Relaxed structures: amorphous Ge34Sb13S30Te23

A learned potential made each cell by melting and quenching, and DFT then relaxed it at 0 K.

A cell of the glass, with its volume free (Ge33S29Sb12Te22), relaxed in r2SCAN+rVV10:
96
Lattice="13.8214 0 0 0 13.8214 0 0 0 13.8214" pbc="T T T"
S 2.033 2.934 0.105
Sb 6.661 9.143 0.413
Te 10.224 7.309 0.61
Te 0.838 13.023 0.634
Ge 11.625 2.182 0.706
Te 4.591 5.221 0.743
Ge 8.009 3.443 0.759
S 11.147 13.793 0.772
Ge 7.185 5.858 1.071
Sb 12.95 8.086 1.102
Te 5.121 0.205 1.282
Ge 9.178 9.864 1.415
Te 2.535 8.345 1.798
S 8.637 1.981 2.33
Ge 4.9 9.631 2.328
Te 12.005 10.943 2.682
Ge 0.81 1.012 2.799
Ge 3.302 1.603 2.784
Ge 10.522 13.243 2.898
Ge 4.06 3.96 2.958
Sb 1.531 11.014 3.011
Te 8.077 12.222 3.095
Te 11.912 3.06 3.229
S 4.061 11.566 3.191
S 7.285 5.675 3.409
Te 1.549 4.669 3.518
Ge 6.962 0.949 3.587
Sb 10.054 5.82 3.678
Ge 6.3 3.707 4.155
S 5.397 8.41 4.17
Te 12.813 6.912 4.306
Sb 3.129 7.352 4.442
Te 9.083 8.574 4.587
S 0.838 13.217 4.585
Ge 11.226 0.96 4.87
S 4.016 1.174 4.94
Sb 11.67 9.563 5.256
Te 1.6 9.523 5.648
Te 8.577 1.563 5.681
Ge 2.684 13.481 5.901
S 9.736 5.114 6.045
Sb 6.278 10.59 6.046
Ge 1.972 4.332 6.172
S 5.897 4.707 6.282
Ge 3.606 11.151 6.339
S 0.223 2.798 6.377
Te 10.011 11.839 6.566
S 6.083 12.861 6.927
Sb 12.551 5.746 6.951
Ge 9.001 7.157 7.059
S 1.149 6.167 7.28
Ge 4.155 3.384 7.352
Ge 7.75 3.788 7.456
S 13.69 11.349 7.678
S 5.895 8.648 7.808
Ge 8.009 13.757 7.88
S 10.62 2.272 8.108
Te 11.419 8.139 8.055
Te 2.455 0.375 8.445
Ge 11.817 12.274 8.389
Ge 0.429 1.983 8.455
S 3.312 10.932 8.702
Sb 3.028 8.379 8.818
Te 6.184 1.857 8.887
S 4.162 5.136 8.943
Ge 12.106 0.844 8.962
Ge 9.279 10.23 8.992
Ge 7.973 5.729 9.745
Ge 1.12 11.387 9.685
S 0.815 8.847 9.989
Ge 6.385 9.066 9.967
Ge 10.138 2.825 10.279
Te 10.645 5.349 10.268
S 10.9 11.4 10.261
Te 0.392 3.848 10.365
Te 6.982 11.518 10.417
S 8.235 7.941 10.619
Ge 7.76 2.513 10.854
Sb 3.025 4.822 11.044
S 11.431 1.14 11.115
Te 4.464 7.981 11.303
S 3.161 0.523 11.54
S 7.072 4.491 11.639
Sb 11.001 9.123 12.129
S 7.308 0.808 12.212
Ge 1.357 8.626 12.313
Ge 3.749 2.558 12.395
Sb 0.136 1.745 12.816
S 3.909 11.088 12.906
Te 0.106 6.269 12.999
S 13.215 9.936 13.143
S 9.693 10.86 13.132
Ge 6.223 11.64 13.146
S 10.039 3.416 13.433
Ge 3.246 13.123 13.425
Ge 6.012 2.192 13.533

A cell of the glass, with its volume free (Ge34S30Sb14Te23), relaxed in r2SCAN+rVV10:
101
Lattice="14.1675 0 0 0 14.1675 0 0 0 14.1675" pbc="T T T"
Te 12.58 3.415 0.154
S 10.913 7.201 0.244
Sb 7.217 8.036 0.166
Te 4.056 11.76 0.403
Sb 4.888 0.283 0.681
Ge 9.771 1.122 0.724
Sb 6.994 3.916 0.736
Ge 10.575 4.949 1.152
Sb 0.117 9.21 1.241
Te 0.144 13.196 1.239
Sb 1.725 4.97 1.266
Te 8.666 10.316 1.515
Sb 4.714 8.407 1.702
S 7.943 1.981 1.907
S 12.216 9.877 2.371
Ge 0.358 6.884 2.602
Ge 10.534 8.209 2.609
Te 4.557 3.678 2.676
Te 7.967 5.793 2.842
Ge 12.972 0.699 2.982
Ge 5.355 6.128 3.025
Te 10.706 13.146 3.203
Te 12.295 6.076 3.682
S 5.427 13.199 4.06
Ge 2.351 13.977 4.149
S 1.776 7.225 4.34
S 6.127 9.747 4.286
Te 2.305 11.063 4.323
Sb 8.243 11.13 4.28
Te 1.114 3.25 4.563
S 14.141 13.822 4.837
Sb 12.352 11.033 4.974
Te 11.481 2.515 5.335
Ge 4.816 11.356 5.275
Te 10.162 9.257 5.406
Sb 9.654 0.346 5.462
Sb 7.782 3.473 5.455
Te 4.888 6.714 5.547
Ge 5.456 0.648 5.737
Sb 0.355 5.74 5.733
Ge 7.524 7.513 5.666
Sb 4.943 3.828 6.009
S 3.127 0.273 6.326
S 13.574 9.163 6.373
Ge 13.09 0.857 6.507
S 8.537 5.521 6.673
Ge 1.279 10.291 6.683
Ge 2.176 2.506 7.009
Te 11.419 13.068 7.276
S 6.561 13.469 7.364
S 2.96 9.168 7.647
S 8.276 2.408 7.707
Ge 5.325 11.519 7.791
S 2.001 5.526 7.948
Te 7.122 8.932 8.016
S 0.177 1.745 8.06
Ge 8.859 11.054 8.19
Te 12.276 5.824 8.358
Ge 4.09 6.627 8.401
Ge 9.831 7.666 8.449
Te 0.632 12.152 8.366
Ge 3.221 12.64 8.773
Te 5.287 4.142 8.893
Ge 8.106 4.443 8.879
S 10.779 9.799 9.11
Ge 0.521 6.72 9.379
Ge 6.994 0.726 9.456
S 3.326 0.472 9.871
Ge 2.023 9.306 9.891
S 9.154 14.028 9.888
Te 10.694 2.56 10.413
S 3.779 7.616 10.546
S 3.699 11.054 10.565
Ge 8.375 12.012 10.58
S 9.346 7.077 10.767
Ge 6.729 7.502 10.849
Te 13.785 0.134 11.127
Te 0.485 4.48 11.094
Sb 11.774 5.032 11.056
Ge 13.239 11.197 11.231
S 6.295 12.864 11.237
Ge 10.374 9.051 11.315
S 12.657 8.489 11.512
Ge 2.165 0.079 11.743
Ge 3.881 5.651 11.976
S 7.143 2.209 12.165
S 6.838 9.399 12.288
Ge 2.662 11.927 12.379
S 6.072 5.927 12.627
Ge 9.392 2.438 12.72
S 0.871 10.66 12.68
Ge 9.262 10.921 12.752
Ge 6.797 0.115 12.948
S 11.702 11.506 13.129
S 9.119 4.611 13.398
Te 2.924 1.815 13.511
Ge 14.109 5.352 13.522
Ge 12.981 7.612 13.62
Sb 12.318 13.858 13.586
S 8.616 13.47 13.955
Te 2.835 7.247 14.056

A cell of the glass, with its volume free (Ge34S30Sb12Te23), relaxed in r2SCAN+rVV10:
99
Lattice="14.1072 0 0 0 14.1072 0 0 0 14.1072" pbc="T T T"
S 0.238 4.71 0.033
Sb 1.845 2.855 0.248
Ge 11.987 11.797 0.223
Te 9.84 10.332 0.342
Te 1.737 13.308 0.276
Ge 6.131 0.41 0.627
Sb 5.543 3.823 0.573
S 10.013 6.1 0.595
Ge 1.855 10.664 0.931
Te 6.019 11.786 1.158
Ge 6.313 6.338 1.402
Sb 1.421 6.495 1.37
Sb 12.275 2.767 1.548
Ge 12.154 6.171 1.846
S 10.982 0.79 2.119
S 4.471 1.099 2.075
Te 8.098 3.146 2.233
Te 3.157 4.338 2.292
Ge 8.538 11.777 2.316
Ge 12.366 13.013 2.312
S 0.38 2.072 2.525
Ge 0.531 13.883 2.491
S 0.022 10.693 2.56
Sb 8.679 5.915 2.757
Te 4.527 7.591 2.891
Te 11.034 8.328 3.14
Ge 4.155 11.94 3.215
S 11.743 4.332 3.363
Ge 5.294 0.015 3.91
Te 7.925 9.588 3.98
S 7.642 0.199 4.159
Sb 11.007 12.372 4.497
S 0.323 7.84 4.642
Sb 1.16 10.543 4.735
Ge 5.578 10.43 4.79
Te 1.58 13.469 4.835
S 4.397 1.652 5.173
S 11.609 0.543 5.312
Ge 12.307 7.787 5.292
Sb 0.619 5.164 5.461
S 7.404 6.192 5.633
Sb 4.909 6.573 5.552
Ge 12.896 11.107 5.948
Ge 7.881 1.06 6.237
S 9 3.033 6.233
S 4.815 8.895 6.339
S 6.381 11.968 6.451
Te 12.032 5.486 6.611
Ge 8.643 11.005 6.581
Te 1.553 2.827 6.815
S 11.871 9.294 6.897
Ge 5.602 1.522 7.012
Ge 7.529 4.477 7.118
Te 1.932 6.703 7.42
Ge 11.665 14.066 7.441
S 5.518 3.701 7.676
S 13.068 12.357 7.846
Te 2.69 11.244 7.86
Te 9.107 13.628 8.074
Sb 2.082 14.056 8.159
S 8.083 9.329 8.252
Ge 5.166 11.914 8.437
S 12.421 1.649 8.69
Ge 13.221 6.609 8.823
Ge 4.708 0.29 8.926
S 8.263 5.644 8.905
Sb 1.966 4.377 9.101
Ge 6.344 10.007 9.582
S 13.721 4.529 9.759
S 7.807 2.1 10.008
Te 5.058 7.715 9.972
Ge 9.813 9.797 10.078
Ge 2.095 9.205 10.174
Ge 12.943 0.465 10.539
Ge 11.219 6.474 10.454
Ge 5.44 2.116 10.582
Ge 8.479 4.147 10.575
S 11.424 12.916 10.703
Te 13.549 10.077 10.928
Te 1.369 14.06 10.887
S 10.658 4.29 11.154
Ge 7.638 13.606 11.245
S 9.609 7.781 11.278
S 1.46 7.02 11.425
Te 7.703 10.75 11.7
Ge 13.301 7.545 11.873
Te 3.465 10.615 12.095
Te 5.091 14.048 12.283
Te 3.736 4.405 12.397
S 12.503 1.424 12.524
Ge 4.607 8.332 12.503
S 7.538 4.624 12.615
Ge 11.244 13.641 12.848
Ge 2.865 6.721 13.197
Te 8.863 0.261 13.578
Ge 13.899 10.349 13.577
Te 6.822 8.243 13.832
Sb 9.496 3.664 13.861
S 13.251 8.167 14.059

A cell of the glass, with its volume free (Ge34S30Sb14Te23), relaxed in r2SCAN+rVV10:
101
Lattice="14.1798 0 0 0 14.1798 0 0 0 14.1798" pbc="T T T"
Te 0.245 8.03 0.034
Ge 10.362 0.658 0.116
Te 6.853 7.217 0.271
Sb 2.97 9.554 0.317
S 11.532 12.907 0.373
Te 7.851 0.04 0.638
Te 4.327 0.751 0.588
Sb 0.058 1.615 0.749
Te 5.552 10.878 0.684
S 12.311 4.724 0.831
Ge 12.879 9.885 1.356
S 1.963 11.6 1.516
Ge 7.056 3.237 1.741
Te 1.704 3.861 1.758
Ge 3.94 12.589 1.751
S 11.079 1.654 2.03
Sb 9.212 7.105 2.019
Sb 13.904 5.994 2.142
S 3.203 7.899 2.134
Ge 5.361 7.383 2.365
Te 8.662 10.66 2.481
Te 0.816 0.038 2.827
Te 5.119 4.855 3.096
Ge 8.065 13.221 3.129
Te 9.129 4.461 3.156
Te 11.995 8.248 3.438
Ge 10.275 0.149 3.489
Ge 4.022 1.44 3.5
S 6.462 1.741 3.544
Te 12.109 12.36 3.848
Ge 6.033 10.511 3.864
S 4.373 13.241 3.918
S 6.361 8.21 4.163
Sb 1.06 2.969 4.475
Te 12.811 4.325 4.658
Sb 10.288 10.191 4.705
S 3.555 10.083 5.094
Sb 7.136 5.413 5.21
Ge 2.494 12.149 5.235
S 10.264 1.368 5.375
Sb 3.003 5.053 5.436
Ge 7.162 13.288 5.775
Sb 6.901 2.615 6.075
S 6.961 11.001 6.109
S 13.669 0.136 6.422
Te 4.067 2.562 6.486
Ge 11.999 12.773 6.455
Ge 12.861 6.147 6.683
Te 9.141 7.521 6.726
Ge 9.644 13.81 6.739
S 12.938 10.765 6.962
Ge 4.678 10.491 7.103
Te 1.26 6.745 7.199
Te 5.13 6.653 7.339
S 3.643 12.755 7.31
Ge 13.176 1.295 8.241
S 0.661 2.798 8.216
S 11.485 2.768 8.382
S 7.372 3.963 8.424
Ge 13.152 4.355 8.431
Ge 11.128 7.213 8.503
Ge 11.773 9.671 8.594
Ge 7.322 7.39 8.826
Ge 2.141 11.618 8.881
Ge 9.102 0.69 9.014
Ge 5.058 4.425 8.972
S 10.114 11.155 8.999
Te 6.995 13.332 9.04
S 6.762 9.591 9.448
Sb 2.01 5.906 9.943
S 1.273 13.708 9.931
S 4.231 1.312 10.026
Ge 8.482 2.866 10.117
Ge 13.038 13.917 10.181
S 13.302 9.777 10.293
S 2.461 8.28 10.414
Ge 8.726 10.02 10.388
S 10.443 14.111 10.73
Te 13.549 5.368 10.869
Te 9.653 7.635 10.911
Te 6.162 5.747 11.126
Te 3.849 11.534 11.116
Ge 10.41 4.101 11.332
Ge 12.813 11.683 11.313
Sb 5.859 0.134 11.435
Sb 2.816 2.738 11.411
S 13.281 1.291 11.811
S 7.227 2.179 11.879
Ge 11.042 1.734 12.048
Ge 1.902 13.022 12.009
Sb 4.227 7.879 12.063
Te 8.317 11.547 12.447
Ge 11.973 7.795 12.522
Ge 10.882 11.514 12.923
S 0.248 11.752 12.887
S 2.895 5.974 12.954
Sb 4.706 4.208 13.072
Ge 2.137 0.965 13.339
S 9.326 4.52 13.344
S 11.005 9.503 14.021
Ge 10.725 6.136 14.112

A cell of the glass, with its volume free (Ge34S30Sb12Te23), relaxed in r2SCAN+rVV10:
99
Lattice="14.1031 0 0 0 14.1031 0 0 0 14.1031" pbc="T T T"
Te 5.52 11.53 0.037
Te 8.511 5.988 0.083
Sb 6.537 8.823 0.258
Te 5.129 0.949 0.508
S 4.914 4.899 0.476
S 0.819 6.596 0.476
Sb 7.431 2.511 0.835
Ge 12.69 14.003 0.783
Ge 11.126 3.313 1.004
Sb 2.073 8.62 1.088
Sb 1.116 0.754 1.223
Te 2.103 12.236 1.442
Te 11.949 11.603 1.541
S 13.385 3.555 1.795
S 11.229 1.119 2.012
Te 11.679 7.453 2.146
S 8.547 12.886 2.105
Ge 4.12 5.542 2.425
Ge 9.541 6.007 2.531
Ge 0.009 5.707 2.589
S 3.91 7.727 2.566
Ge 8.687 0.975 2.803
S 2.273 4.294 2.899
Ge 0.049 11.355 2.913
S 9.956 3.898 3.084
S 9.106 9.827 3.267
Te 5.427 10.92 3.581
Sb 4.161 1.269 3.806
Te 0.658 9.069 3.803
Ge 12.592 2.453 3.878
S 0.287 0.783 4.045
S 5.573 5.07 4.034
Ge 8.993 11.908 4.066
S 8.456 6.741 4.379
Sb 3.241 12.603 4.404
Ge 13.54 12.895 4.732
Te 6.709 1.023 4.873
Ge 2.06 4.307 5.196
Ge 9.813 8.603 5.153
Ge 11.088 12.766 5.217
S 13.918 4.179 5.321
Ge 5.081 6.698 5.537
Ge 5.469 9.181 5.617
Ge 8.914 4.522 5.69
Ge 7.089 12.138 5.744
Te 10.339 1.116 5.853
Te 2.489 6.729 6.068
Te 3.363 2.427 6.354
S 10.797 5.373 6.621
S 0.536 12.433 6.642
Te 7.745 9.554 6.831
Sb 3.361 9.915 7.24
Te 4.354 12.728 7.205
Ge 13.896 2.787 7.288
S 6.169 6.019 7.349
S 11.02 11.806 7.298
Ge 6.112 0.777 7.866
Ge 11.619 3.745 8.01
Ge 13.142 11.538 8.097
S 7.769 13.215 8.122
Te 13.634 8.952 8.289
Te 8.157 2.919 8.418
S 13.75 4.931 8.5
Sb 9.756 0.499 8.585
Ge 2.517 0.013 8.827
Ge 4.244 5.977 8.751
S 9.962 7.969 9.104
Te 4.364 8.745 9.553
S 13.683 0.63 9.757
S 2.356 3.138 9.83
S 2.113 12.062 9.797
Ge 9.976 4.191 9.893
Ge 11.761 8.792 10.112
Ge 14.027 12.466 10.236
Ge 0.709 4.496 10.432
Te 4.809 0.658 10.532
Ge 9.402 6.495 10.827
S 1.252 6.567 10.906
Te 5.711 5.15 10.967
Ge 4.102 3.154 11.298
Te 11.217 10.962 11.367
Sb 6.262 11.947 11.448
S 10.083 2.899 11.737
Te 7.556 9.265 11.705
Ge 2.925 9.996 11.847
Ge 13.85 1.329 11.854
S 13.553 3.555 12.045
Te 11.887 6.863 11.998
Te 8.613 13.464 11.974
Sb 7.767 2.075 12.057
S 0.681 9.552 12.207
Ge 13.669 11.572 12.561
Ge 2.502 5.944 12.743
S 12.03 0.408 12.807
S 1.624 0.586 12.775
S 3.617 7.954 13.025
Sb 3.284 3.131 13.881
Ge 10.356 7.881 13.96
Sb 9.014 10.263 14.023

A cell of the glass, with its volume free (Ge34S30Sb14Te23), relaxed in r2SCAN+rVV10:
101
Lattice="14.1519 0 0 0 14.1519 0 0 0 14.1519" pbc="T T T"
S 4.901 0.46 0.023
Sb 10.151 1.771 0.366
Te 4.022 4.792 0.703
Ge 4.419 12.382 0.769
Ge 12.645 5.418 0.999
Ge 6.991 0.183 1.162
Sb 2.976 8.898 1.175
Te 10.048 5.486 1.328
S 6.457 7.262 1.321
Ge 5.79 9.5 1.32
Te 7.198 2.912 1.423
Sb 0.605 10.534 1.459
Ge 11.998 12.899 1.595
Sb 2.994 2.248 1.792
Sb 13.394 2.915 1.828
Te 2.035 12.983 1.819
Te 13.335 7.71 2.082
S 10.051 0.046 2.243
Sb 2.389 6.31 2.426
Ge 7.517 10.839 2.77
Te 10.941 10.76 3.026
S 1.227 3.267 3.218
S 13.186 13.912 3.501
Ge 5.938 14.004 3.661
Ge 6.944 3.335 3.995
Te 11.529 3.339 3.994
S 2.704 9.656 4.244
Te 7.687 8.64 4.29
Ge 11.004 0.687 4.372
S 4.715 3.753 4.391
Sb 4.606 6.243 4.374
S 6.26 11.896 4.413
S 3.954 0.336 4.629
Ge 13.54 6.615 4.574
Sb 13.402 11.768 4.73
S 8.089 5.052 4.755
Te 10.892 7.274 4.972
Te 7.807 1.198 5.215
Ge 1.349 8.274 5.525
Sb 10.635 11.918 5.582
S 2.643 6.282 6.017
Ge 4.071 10.381 5.972
Ge 3.677 12.898 6.202
Ge 10.898 9.366 6.506
Te 1.133 13.523 6.497
Sb 9.321 3.727 6.615
Sb 6.693 9.551 6.718
Te 13.958 3.415 6.968
Ge 12.99 6.365 7.406
Te 6.28 6.754 7.447
Ge 12.555 1.097 7.538
S 12.798 8.969 7.648
Te 2.159 9.601 7.739
S 4.685 13.985 7.936
S 7.934 12.621 8.045
S 9.188 9.133 8.075
Te 7.038 2.945 8.174
Ge 3.348 6.683 8.337
S 10.592 1.886 8.53
Te 10.51 5.716 8.611
Ge 0.549 11.877 8.562
S 11.295 11.972 8.844
Te 3.412 3.812 8.855
Ge 9.269 11.159 9.111
Ge 5.954 12.625 9.155
Ge 0.776 3.963 9.327
S 5.288 10.532 9.414
Te 0.6 6.611 9.513
Ge 12.751 10.217 9.726
Ge 11.373 3.53 9.903
Te 13.619 0.472 10.038
S 2.241 12.387 10.071
Sb 7.209 6.985 10.151
Ge 7.273 4.266 10.388
S 11.214 8.679 10.655
Ge 3.303 10.345 10.744
Ge 8.891 0.632 11.024
S 6.323 13.59 11.12
S 8.601 11.049 11.227
Ge 13.558 2.956 11.301
Ge 3.89 4.477 11.382
Te 4.681 7.05 11.391
Ge 11.407 13.903 11.556
Ge 4.177 0.074 11.847
Te 9.421 3.45 11.756
S 5.807 3.373 11.865
Ge 10.475 10.161 12.103
Ge 1.265 12.483 12.377
S 11.971 11.805 12.493
Te 12.846 6.08 12.632
S 3.582 11.934 12.68
Sb 0.281 9.869 12.782
Ge 1.933 4.675 13.034
Sb 10.055 6.763 12.952
S 2.155 8.209 13.12
S 8.743 0.106 13.327
Ge 6.942 7.643 13.274
S 6.243 9.822 13.269
S 12.227 0.905 13.388
Te 1.491 2.041 13.534
S 10.094 9.079 13.993
